Relaxed structures: Si/Ge0.96875Sn0.03125 on Si0.955Ge0.045(110)

Each layer is strained to the substrate's lattice, and an alloy is one quasirandom cell.

Bulk Si, strained in its (110) plane (Si), relaxed in r2SCAN+rVV10:
{"group": "Imma", "cell": {"a": 3.836, "b": 3.848, "c": 5.442}, "sites": [["Si", "4e", 0, 0.25, 0.1248]]}

Bulk Ge0.96875Sn0.03125, strained in its (110) plane (Ge0.96875Sn0.03125), relaxed in r2SCAN+rVV10:
{"group": "Pmm2", "cell": {"a": 7.696, "b": 8.228, "c": 10.884}, "sites": [["Ge", "1a", 0, 0, 0.8776], ["Ge", "1b", 0, 0.5, 0.3771], ["Ge", "1b", 0, 0.5, 0.8774], ["Ge", "1c", 0.5, 0, 0.3766], ["Ge", "1c", 0.5, 0, 0.8771], ["Ge", "1d", 0.5, 0.5, 0.3777], ["Ge", "1d", 0.5, 0.5, 0.8784], ["Ge", "2e", 0.2498, 0, 0.7474], ["Ge", "2e", 0.2602, 0, 0.2402], ["Ge", "2f", 0.2506, 0.5, 0.2475], ["Ge", "2f", 0.2524, 0.5, 0.7497], ["Ge", "2g", 0, 0.2501, 0.9974], ["Ge", "2g", 0, 0.2618, 0.5044], ["Ge", "2h", 0.5, 0.2498, 0.4971], ["Ge", "2h", 0.5, 0.2515, 0.9954], ["Ge", "4i", 0.2518, 0.2517, 0.1254], ["Ge", "4i", 0.2524, 0.252, 0.6297], ["Sn", "1a", 0, 0, 0.3795]]}

A superlattice of the two layers (62 Ge, 64 Si and 2 Sn atoms), relaxed in r2SCAN:
128
Lattice="7.6962 0 0 0 10.884 0 0 0 31.8006" pbc="T T T"
Si 0 0.026 1.003
Si 1.905 4.066 0.996
Si 5.791 4.066 0.996
Si 0 5.434 0.973
Si 1.908 9.565 0.988
Si 5.788 9.565 0.988
Si 3.848 10.879 0.97
Si 3.848 5.346 1.101
Si 0 1.36 2.923
Si 3.848 1.364 2.883
Si 1.915 2.704 2.903
Si 5.781 2.704 2.903
Si 0 6.806 2.881
Si 3.848 6.806 2.922
Si 1.923 8.159 2.877
Si 5.773 8.159 2.877
Si 1.926 4.086 4.807
Si 5.77 4.086 4.807
Si 0 5.44 4.801
Si 3.848 5.446 4.833
Si 1.928 9.515 4.803
Si 5.769 9.515 4.803
Si 0 10.863 4.818
Si 3.848 10.877 4.799
Si 0 1.356 6.725
Si 3.848 1.358 6.718
Si 1.923 2.716 6.721
Si 5.773 2.716 6.721
Si 0 6.801 6.722
Si 3.848 6.801 6.745
Si 1.925 8.157 6.725
Si 5.771 8.157 6.725
Si 1.923 4.077 8.642
Si 5.773 4.077 8.642
Si 0 5.437 8.64
Si 1.923 9.523 8.641
Si 5.773 9.523 8.641
Si 0 10.88 8.643
Si 3.848 10.88 8.639
Si 3.848 5.433 8.65
Si 0 1.358 10.559
Si 3.848 1.359 10.559
Si 1.923 2.714 10.559
Si 5.773 2.714 10.559
Si 0 6.8 10.559
Si 3.848 6.801 10.559
Si 1.924 8.158 10.559
Si 5.772 8.158 10.559
Si 1.923 4.081 12.473
Si 5.773 4.081 12.473
Si 0 5.433 12.476
Si 3.848 5.429 12.465
Si 1.924 9.527 12.474
Si 5.772 9.527 12.474
Si 0 10.876 12.472
Si 3.848 10.877 12.476
Si 0 1.37 14.372
Si 3.848 1.37 14.382
Si 1.924 2.704 14.377
Si 5.772 2.704 14.377
Si 0 6.814 14.378
Si 3.848 6.814 14.354
Si 1.925 8.146 14.374
Si 5.771 8.146 14.374
Ge 0 0.016 16.336
Ge 3.848 5.484 16.324
Ge 3.848 0.032 16.363
Ge 1.926 4.049 16.351
Ge 5.77 4.049 16.351
Ge 0 5.479 16.359
Ge 1.928 9.477 16.356
Ge 5.768 9.477 16.356
Ge 0 1.324 18.374
Ge 3.848 1.333 18.421
Ge 1.913 2.738 18.397
Ge 5.783 2.738 18.397
Ge 0 6.772 18.423
Ge 3.848 6.776 18.371
Ge 1.921 8.194 18.424
Ge 5.775 8.194 18.424
Ge 3.848 5.388 20.339
Ge 0 0.073 20.446
Ge 3.848 0.035 20.479
Ge 1.903 4.025 20.453
Ge 5.794 4.025 20.453
Ge 0 5.474 20.48
Ge 1.906 9.529 20.462
Ge 5.79 9.529 20.462
Ge 0 1.343 22.53
Ge 3.848 1.335 22.539
Ge 1.927 2.754 22.534
Ge 5.769 2.754 22.534
Sn 3.848 6.75 22.504
Ge 0 6.788 22.534
Ge 1.847 8.274 22.531
Ge 5.85 8.274 22.531
Ge 3.848 0.032 24.598
Ge 0 0.053 24.603
Ge 1.906 4.036 24.61
Ge 5.79 4.036 24.61
Ge 0 5.479 24.593
Ge 1.911 9.52 24.607
Ge 5.785 9.52 24.607
Ge 3.848 5.405 24.678
Ge 0 1.325 26.655
Ge 3.848 1.339 26.655
Ge 1.905 2.732 26.655
Ge 5.791 2.732 26.655
Ge 0 6.774 26.654
Ge 3.848 6.783 26.651
Ge 1.919 8.195 26.655
Ge 5.777 8.195 26.655
Ge 3.848 5.408 28.625
Ge 3.848 0.035 28.713
Ge 0 0.057 28.708
Ge 1.906 4.033 28.702
Ge 5.79 4.033 28.702
Ge 0 5.482 28.717
Ge 1.91 9.518 28.703
Ge 5.786 9.518 28.703
Ge 0 1.331 30.792
Ge 3.848 1.325 30.782
Ge 1.926 2.764 30.787
Ge 5.77 2.764 30.787
Sn 3.848 6.749 30.803
Ge 0 6.776 30.787
Ge 1.843 8.285 30.788
Ge 5.853 8.285 30.788
